Relaxed surfaces of ZrTe4 (P4/mcc)

Miller indices refer to the conventional cell with roughly a = 6.7 Å, c = 7.3 Å. A slab's termination, or an adsorbate's site, needn't be the most stable one. Unless it was free, the lattice is the bulk crystal's, which may come from another functional.

A (110) slab with N added as an adsorbate (1 N, 16 Te and 4 Zr atoms), relaxed in RPBE with the first 12 atoms held:
21
Lattice="7.5118 0 0 0 9.5477 0 0 0 24.1583" pbc="T T F"
Te 0 0.615 6.213
Te 3.756 8.932 6.213
Te 3.756 1.985 7.095
Te 0 7.562 7.095
Zr 1.878 0 8.493
Zr 5.634 0 8.493
Te 0 2.192 9.368
Te 3.756 7.355 9.368
Te 3.756 0.926 10.634
Te 0 8.622 10.634
Te 3.756 3.848 11.024
Te 0 5.699 11.024
Te 3.753 7.095 12.226
Te 0.003 2.544 12.262
Zr 2.031 4.76 13.248
Zr 5.449 4.756 13.273
Te 3.747 2.214 14.145
N 3.739 5.454 14.264
Te 7.5 6.536 14.728
Te 0.023 3.868 15.388
Te 3.778 4.231 16.017

A (110) slab with N added as an adsorbate (1 N, 16 Te and 4 Zr atoms), relaxed in RPBE with the first 12 atoms held:
21
Lattice="7.5118 0 0 0 9.5477 0 0 0 24.1583" pbc="T T F"
Te 0 0.615 6.213
Te 3.756 8.932 6.213
Te 3.756 1.985 7.095
Te 0 7.562 7.095
Zr 1.878 0 8.493
Zr 5.634 0 8.493
Te 0 2.192 9.368
Te 3.756 7.355 9.368
Te 3.756 0.926 10.634
Te 0 8.622 10.634
Te 3.756 3.848 11.024
Te 0 5.699 11.024
Te 0 1.762 12.177
Te 3.756 6.983 12.331
N 0 3.894 12.567
Zr 1.753 4.8 13.237
Zr 5.759 4.8 13.237
Te 0 6.872 14.527
Te 3.756 2.984 14.651
Te 3.756 5.595 15.488
Te 0 4.451 15.794

A (110) slab (16 Te and 4 Zr atoms), relaxed in RPBE with the first 12 atoms held:
20
Lattice="7.5118 0 0 0 9.5477 0 0 0 24.1583" pbc="T T F"
Te 0 0.615 6.213
Te 3.756 8.932 6.213
Te 3.756 1.985 7.095
Te 0 7.562 7.095
Zr 1.878 0 8.493
Zr 5.634 0 8.493
Te 0 2.192 9.368
Te 3.756 7.355 9.368
Te 3.756 0.926 10.634
Te 0 8.622 10.634
Te 3.756 3.848 11.024
Te 0 5.699 11.024
Te 0 2.556 12.294
Te 3.755 6.992 12.29
Zr 1.88 4.774 13.16
Zr 5.635 4.775 13.159
Te 3.758 2.795 14.568
Te 7.509 6.757 14.57
Te 0 4.152 15.436
Te 3.757 5.397 15.437

A (110) slab with H added as an adsorbate (1 H, 16 Te and 4 Zr atoms), relaxed in RPBE with the first 12 atoms held:
21
Lattice="7.5118 0 0 0 9.5477 0 0 0 24.1583" pbc="T T F"
Te 0 0.615 6.213
Te 3.756 8.932 6.213
Te 3.756 1.985 7.095
Te 0 7.562 7.095
Zr 1.878 0 8.493
Zr 5.634 0 8.493
Te 0 2.192 9.368
Te 3.756 7.355 9.368
Te 3.756 0.926 10.634
Te 0 8.622 10.634
Te 3.756 3.848 11.024
Te 0 5.699 11.024
Te 0 2.517 12.273
Te 3.756 6.992 12.506
Zr 1.901 4.714 13.22
Zr 5.611 4.714 13.22
Te 3.756 2.435 14.178
Te 0 6.584 14.64
Te 3.756 5.917 15.213
Te 0 3.971 15.467
H 3.756 2.634 15.862

A (110) slab with H added as an adsorbate (1 H, 16 Te and 4 Zr atoms), relaxed in RPBE with the first 12 atoms held:
21
Lattice="7.5118 0 0 0 9.5477 0 0 0 24.1583" pbc="T T F"
Te 0 0.615 6.213
Te 3.756 8.932 6.213
Te 3.756 1.985 7.095
Te 0 7.562 7.095
Zr 1.878 0 8.493
Zr 5.634 0 8.493
Te 0 2.192 9.368
Te 3.756 7.355 9.368
Te 3.756 0.926 10.634
Te 0 8.622 10.634
Te 3.756 3.848 11.024
Te 0 5.699 11.024
Te 3.756 7.028 12.289
Te 0 2.551 12.497
Zr 1.846 4.83 13.227
Zr 5.666 4.83 13.227
H 7.511 8.182 13.329
Te 7.51 6.938 14.493
Te 3.757 2.92 14.583
Te -0.001 3.596 15.23
Te 3.757 5.507 15.478

A (110) slab with OH added as an adsorbate (1 H, 1 O, 16 Te and 4 Zr atoms), relaxed in RPBE with the first 12 atoms held:
22
Lattice="7.5118 0 0 0 9.5477 0 0 0 24.1583" pbc="T T F"
Te 0 0.615 6.213
Te 3.756 8.932 6.213
Te 3.756 1.985 7.095
Te 0 7.562 7.095
Zr 1.878 0 8.493
Zr 5.634 0 8.493
Te 0 2.192 9.368
Te 3.756 7.355 9.368
Te 3.756 0.926 10.634
Te 0 8.622 10.634
Te 3.756 3.848 11.024
Te 0 5.699 11.024
Te 3.789 6.96 12.23
Te 0.042 2.427 12.326
Zr 5.671 4.54 13.15
Zr 1.935 4.815 13.293
Te 7.334 6.8 13.878
Te 3.844 2.578 14.432
O 2.873 5.678 14.892
H 2.639 6.576 15.178
Te 0.302 3.097 15.438
Te 5.374 4.288 16.088

A (110) slab with OH added as an adsorbate (1 H, 1 O, 16 Te and 4 Zr atoms), relaxed in RPBE with the first 12 atoms held:
22
Lattice="7.5118 0 0 0 9.5477 0 0 0 24.1583" pbc="T T F"
Te 0 0.615 6.213
Te 3.756 8.932 6.213
Te 3.756 1.985 7.095
Te 0 7.562 7.095
Zr 1.878 0 8.493
Zr 5.634 0 8.493
Te 0 2.192 9.368
Te 3.756 7.355 9.368
Te 3.756 0.926 10.634
Te 0 8.622 10.634
Te 3.756 3.848 11.024
Te 0 5.699 11.024
Te 3.755 7.029 12.27
Te 0.005 2.555 12.535
Zr 1.888 4.818 13.206
Zr 5.628 4.812 13.199
Te 7.499 7.049 13.966
Te 3.747 2.99 14.712
Te 7.506 3.72 15.22
Te 3.786 5.633 15.454
O 7.37 7.26 16.006
H 0.768 7.252 16.352

A (110) slab with OH added as an adsorbate (1 H, 1 O, 16 Te and 4 Zr atoms), relaxed in RPBE with the first 12 atoms held:
22
Lattice="7.5118 0 0 0 9.5477 0 0 0 24.1583" pbc="T T F"
Te 0 0.615 6.213
Te 3.756 8.932 6.213
Te 3.756 1.985 7.095
Te 0 7.562 7.095
Zr 1.878 0 8.493
Zr 5.634 0 8.493
Te 0 2.192 9.368
Te 3.756 7.355 9.368
Te 3.756 0.926 10.634
Te 0 8.622 10.634
Te 3.756 3.848 11.024
Te 0 5.699 11.024
Te 7.511 2.563 12.304
Te 3.754 7.028 12.379
Zr 1.889 4.799 13.199
Zr 5.635 4.807 13.195
H 4.556 0.595 13.835
O 3.649 0.951 13.823
Te 3.75 2.88 14.602
Te 0.014 6.751 14.559
Te 3.762 5.891 15.245
Te 7.51 4.164 15.463
